Relaxed surfaces of CuPd2 (P-3m1)

Miller indices refer to the conventional cell with roughly a = 2.7 Å, c = 6.5 Å. A slab's termination, or an adsorbate's site, needn't be the most stable one. Unless it was free, the lattice is the bulk crystal's, which may come from another functional.

A (0001) slab (2 Cu and 4 Pd atoms), relaxed in r2SCAN:
6
Lattice="2.7208 0 0 -1.3604 2.3563 0 0 0 24.9594" pbc="T T F"
Pd 1.36 0.785 7.144
Cu 0 0 9.221
Pd 0 1.571 11.31
Pd 1.36 0.785 13.649
Cu 0 0 15.738
Pd 0 1.571 17.815

A (01-11) slab (7 Cu and 14 Pd atoms), relaxed in r2SCAN:
21
Lattice="2.7208 0 0 -1.3604 6.9211 0 0 0 27.6299" pbc="T T F"
Pd 0 4.753 7.142
Pd 1.36 2.296 7.159
Cu 0 0.099 7.309
Cu 1.36 0.852 9.401
Pd 0 3.064 9.4
Pd 1.36 5.521 9.381
Cu 0 1.624 11.6
Pd 1.36 3.846 11.625
Pd 0 6.317 11.579
Pd 0 0.181 13.789
Cu 1.36 2.407 13.815
Pd 0 4.632 13.841
Pd 1.36 0.967 16.005
Cu 0 3.189 16.03
Pd 1.36 5.417 16.051
Pd 0 1.749 18.23
Cu 1.36 3.961 18.229
Pd 0 6.213 18.248
Cu 0 4.715 20.321
Pd 0 0.061 20.488
Pd 1.36 2.518 20.47
